Relaxed surfaces of Na23Ba6Ag (Fm-3m)

Miller indices refer to the conventional cell with roughly a = 17.1 Å. A slab's termination, or an adsorbate's site, needn't be the most stable one. Unless it was free, the lattice is the bulk crystal's, which may come from another functional.

A (111) slab (2 Ag, 12 Ba and 46 Na atoms), relaxed in r2SCAN with the first 30 atoms held:
60
Lattice="12.2087 0 0 -6.1044 10.573 0 0 0 33.8804" pbc="T T F"
Na 0 3.715 13.655
Na -2.887 8.716 13.655
Na 2.887 8.716 13.655
Na 0 0 14.653
Na 3.052 1.762 14.833
Na 9.157 1.762 14.833
Na 0 7.049 14.833
Na 6.104 7.049 14.833
Na 6.104 3.524 15.013
Na -2.887 5.382 16.012
Na 2.887 5.382 16.012
Na 0 10.383 16.012
Ba 0 2.756 17.868
Ba -3.717 9.195 17.868
Ba 3.717 9.195 17.868
Na 4.216 2.434 18.096
Na 7.992 2.434 18.096
Na 6.104 5.704 18.096
Na 0 7.049 18.37
Ag 0 0 19.818
Na 6.104 0 19.818
Na -3.052 5.287 19.818
Na 3.052 5.287 19.818
Na 6.104 3.524 21.265
Na 0 4.869 21.539
Na -1.888 8.139 21.539
Na 1.888 8.139 21.539
Ba 2.387 1.378 21.767
Ba 9.822 1.378 21.767
Ba 6.104 7.817 21.767
Na -1.903 5.95 7.981
Na 1.903 5.95 7.981
Na 0 9.246 7.981
Ba 3.711 2.143 8.128
Ba 8.497 2.143 8.128
Ba 6.104 6.288 8.128
Na 0 0 8.559
Na 0 3.541 9.827
Na -3.038 8.803 9.827
Na 3.038 8.803 9.827
Ag 6.104 3.524 9.915
Na 0 7.049 11.187
Na 1.871 1.08 11.618
Na 10.338 1.08 11.618
Na 6.104 8.413 11.618
Ba 6.104 0.731 11.777
Ba 3.685 4.921 11.777
Ba 8.524 4.921 11.777
Na 6.104 0.13 23.654
Na 3.165 5.222 23.654
Na 9.044 5.222 23.654
Na 6.104 3.524 24.585
Na 0 7.049 24.577
Na 0 3.45 24.786
Na -3.117 8.848 24.786
Na 3.117 8.848 24.786
Na 0 0 25.007
Na 3.225 1.862 25.767
Na 8.984 1.862 25.767
Na 6.104 6.849 25.767

A (111) slab (2 Ag, 12 Ba and 46 Na atoms), relaxed in r2SCAN with the first 30 atoms held:
60
Lattice="12.2087 0 0 -6.1044 10.573 0 0 0 34.7378" pbc="T T F"
Na 3.052 1.762 13.064
Na 9.157 1.762 13.064
Ag 0 7.049 13.064
Na 6.104 7.049 13.064
Na 0 0 14.512
Na 6.104 1.344 14.785
Na 4.216 4.614 14.785
Na 7.992 4.614 14.785
Ba 0 4.292 15.013
Ba -2.387 8.427 15.013
Ba 2.387 8.427 15.013
Na 2.887 1.667 16.869
Na 9.321 1.667 16.869
Na 6.104 7.239 16.869
Na 6.104 3.524 17.868
Na 0 0 18.048
Na 6.104 0 18.048
Na -3.052 5.287 18.048
Na 3.052 5.287 18.048
Na 0 7.049 18.228
Na 0 3.334 19.227
Na -3.217 8.906 19.227
Na 3.217 8.906 19.227
Ba 3.717 2.146 21.083
Ba 8.492 2.146 21.083
Ba 6.104 6.281 21.083
Na -1.888 5.959 21.311
Na 1.888 5.959 21.311
Na 0 9.229 21.311
Na 0 0 21.585
Na 0 7.049 7.876
Na 0 3.599 8.055
Na -2.987 8.773 8.055
Na 2.987 8.773 8.055
Na 6.104 3.524 8.224
Na 0 0 8.306
Na 3.119 1.801 9.341
Na 9.09 1.801 9.341
Na 6.104 6.972 9.341
Ba -2.362 5.685 11.084
Ba 2.362 5.685 11.084
Ba 0 9.776 11.084
Na 0 2.2 11.321
Na -4.199 9.473 11.321
Na 4.199 9.473 11.321
Na 6.104 3.524 11.675
Ag 6.104 3.524 22.976
Na 0 3.407 23.104
Na -3.154 8.87 23.104
Na 3.154 8.87 23.104
Na 0 7.049 24.343
Ba 6.104 0.768 24.782
Ba 3.718 4.902 24.782
Ba 8.491 4.902 24.782
Na 1.908 1.102 25.174
Na 10.301 1.102 25.174
Na 6.104 8.37 25.174
Na 0 4.301 26.707
Na -2.379 8.422 26.707
Na 2.379 8.422 26.707

A (100) slab (2 Ag, 12 Ba and 46 Na atoms), relaxed in r2SCAN:
60
Lattice="12.2087 0 0 0 12.2087 0 0 0 33.0657" pbc="T T F"
Na 9.194 3.015 8.125
Na 3.015 9.194 8.125
Ba 0 0 9.14
Na 4.173 0.226 9.139
Na 0.226 4.173 9.139
Na 11.983 8.036 9.139
Na 8.036 11.983 9.139
Na 6.093 3.268 10.209
Na 3.268 6.093 10.209
Na 8.941 6.116 10.209
Na 6.116 8.941 10.209
Na 6.104 0 12.108
Ba 9.816 2.392 12.143
Na 0 6.104 12.108
Ba 2.392 9.816 12.143
Ba 2.374 2.374 12.343
Ba 9.835 9.835 12.343
Ag 0 0 12.42
Na 6.104 6.104 12.399
Na 6.104 3.156 14.25
Na 3.156 6.104 14.25
Na 9.052 6.105 14.25
Na 6.105 9.052 14.25
Na 7.984 0.024 15.19
Na 12.184 4.225 15.19
Na 0.024 7.984 15.19
Na 4.225 12.184 15.19
Ba 0 0 15.722
Na 9.151 3.057 16.513
Na 3.057 9.151 16.513
Na 3.047 3.047 16.553
Na 9.162 9.162 16.553
Ba 6.104 6.104 17.344
Na 6.08 1.879 17.876
Na 1.879 6.08 17.876
Na 10.329 6.129 17.876
Na 6.129 10.329 17.876
Na 2.948 0 18.816
Na 9.261 0 18.816
Na 0 2.948 18.816
Na 0 9.261 18.816
Ag 6.104 6.104 20.646
Na 0 0 20.666
Ba 8.478 3.731 20.722
Ba 3.731 8.478 20.722
Ba 3.712 3.712 20.923
Ba 8.497 8.497 20.923
Na 6.104 0 20.958
Na 0 6.104 20.958
Na 9.372 0.011 22.857
Na 12.197 2.836 22.857
Na 0.011 9.372 22.857
Na 2.836 12.197 22.857
Na 6.33 1.932 23.927
Na 10.277 5.878 23.927
Ba 6.104 6.104 23.926
Na 1.932 6.33 23.927
Na 5.878 10.277 23.927
Na 3.09 3.09 24.941
Na 9.119 9.119 24.941

A (110) slab (2 Ag, 12 Ba and 46 Na atoms), relaxed in r2SCAN with the first 30 atoms held:
60
Lattice="12.2087 0 0 0 17.2657 0 0 0 28.508" pbc="T T F"
Na 0 5.651 12.175
Na 0 11.614 12.175
Ba 3.717 0 12.674
Ba 8.492 0 12.674
Na 6.104 6.591 13.175
Na 6.104 10.675 13.175
Na 3.052 4.316 13.339
Na 9.157 4.316 13.339
Na 3.052 12.949 13.339
Na 9.157 12.949 13.339
Na 0 2.042 13.504
Na 0 15.224 13.504
Ba 2.387 8.633 14.004
Ba 9.822 8.633 14.004
Na 6.104 2.981 14.504
Na 6.104 14.284 14.504
Na 0 0 16.392
Na 6.104 0 16.392
Na 2.887 2.042 16.392
Na 9.321 2.042 16.392
Ba 0 5.257 16.392
Na 4.216 5.651 16.392
Na 7.992 5.651 16.392
Ag 0 8.633 16.392
Na 6.104 8.633 16.392
Na 4.216 11.614 16.392
Na 7.992 11.614 16.392
Ba 0 12.009 16.392
Na 2.887 15.224 16.392
Na 9.321 15.224 16.392
Ba 3.723 0 8.18
Ba 8.486 0 8.18
Na 1.872 3.101 10.204
Na 10.337 3.101 10.204
Na 1.872 14.165 10.204
Na 10.337 14.165 10.204
Ag 6.104 0 10.341
Na 0 8.633 10.297
Na 6.104 8.633 10.295
Na 0 0 10.373
Ba 6.104 3.35 10.417
Na 3.169 6.625 10.431
Na 9.039 6.625 10.431
Na 3.169 10.641 10.431
Na 9.039 10.641 10.431
Ba 6.104 13.916 10.417
Na 6.104 3.076 18.274
Na 6.104 14.189 18.274
Ba 2.408 8.633 18.62
Ba 9.8 8.633 18.62
Na 0 2.153 19.147
Na 0 15.113 19.147
Na 2.937 4.388 19.421
Na 9.271 4.388 19.421
Na 2.937 12.878 19.421
Na 9.271 12.878 19.421
Na 6.104 6.693 19.58
Na 6.104 10.573 19.58
Na 0 5.851 20.65
Na 0 11.415 20.65

A (331) slab (3 Ag, 18 Ba and 69 Na atoms), relaxed in r2SCAN with the first 40 atoms held:
90
Lattice="12.2087 0 0 6.1044 26.6083 0 0 0 29.5909" pbc="T T F"
Na 6.104 9.803 12.329
Na 12.209 9.803 12.329
Na 9.157 23.107 12.329
Na 15.261 23.107 12.329
Ba 8.492 18.753 12.672
Ba 15.926 18.753 12.672
Na 3.217 7.816 12.798
Na 8.992 7.816 12.798
Na 12.209 20.931 13.012
Ba 6.104 4.686 13.535
Na 12.209 13.138 13.483
Na 1.888 4.302 13.626
Na 10.321 4.302 13.626
Na 6.104 22.075 13.769
Na 12.209 16.956 13.948
Ag 6.104 1.4 14.31
Na 12.209 1.4 14.31
Na 9.157 14.705 14.31
Na 15.261 14.705 14.31
Na 6.104 12.453 14.671
Na 12.209 7.334 14.851
Na 7.992 25.107 14.994
Na 16.425 25.107 14.994
Na 6.104 16.271 15.137
Ba 12.209 24.723 15.084
Na 6.104 8.478 15.608
Na 9.321 21.593 15.822
Na 15.096 21.593 15.822
Ba 9.822 10.656 15.947
Ba 14.596 10.656 15.947
Na 3.052 6.302 16.29
Na 9.157 6.302 16.29
Na 6.104 19.606 16.29
Na 12.209 19.606 16.29
Ba 3.717 1.948 16.633
Ba 8.492 1.948 16.633
Na 9.321 17.619 16.759
Na 15.096 17.619 16.759
Na 12.209 4.126 16.973
Na 6.104 22.941 17.444
Na 2.848 1.876 8.15
Na 9.36 1.876 8.15
Ba 8.488 17.724 8.3
Ba 15.929 17.724 8.3
Na 12.209 26.574 8.398
Na 6.104 26.334 8.545
Na 9.116 24.637 8.972
Na 15.302 24.637 8.972
Na 6.104 3.293 9.473
Na 10.347 21.179 9.574
Na 14.07 21.179 9.574
Ba 6.104 21.512 9.698
Na 6.104 7.041 10.175
Na 3.126 4.859 10.369
Na 9.083 4.859 10.369
Ag 6.104 18.229 10.398
Na 12.209 18.209 10.443
Na 12.209 2.667 10.684
Na 12.209 24.133 10.935
Na 10.337 15.162 10.978
Na 14.081 15.162 10.978
Na 12.209 6.41 11.218
Ba 6.104 14.98 11.24
Na 6.104 25.25 11.759
Ba 3.723 0.844 11.98
Ba 8.486 0.844 11.98
Na 3.177 11.768 11.967
Na 9.032 11.768 11.967
Na 4.231 14.167 17.569
Na 7.978 14.167 17.569
Ba 12.209 14.551 17.576
Na 6.104 5.219 17.849
Na 12.209 0.203 17.857
Ag 12.209 11.246 18.205
Na 9.249 24.553 18.24
Na 15.169 24.553 18.24
Na 6.104 11.188 18.264
Na 12.209 22.316 18.485
Na 6.104 17.162 18.822
Ba 12.209 8.015 18.867
Na 4.207 8.257 19.03
Na 8.002 8.257 19.03
Na 12.209 26.183 19.144
Na 12.209 18.21 19.488
Na 9.244 16.101 20.263
Na 15.173 16.101 20.263
Ba 9.802 11.827 20.359
Ba 14.615 11.827 20.359
Na 6.104 14.033 20.773
Na 12.209 14.991 21.756
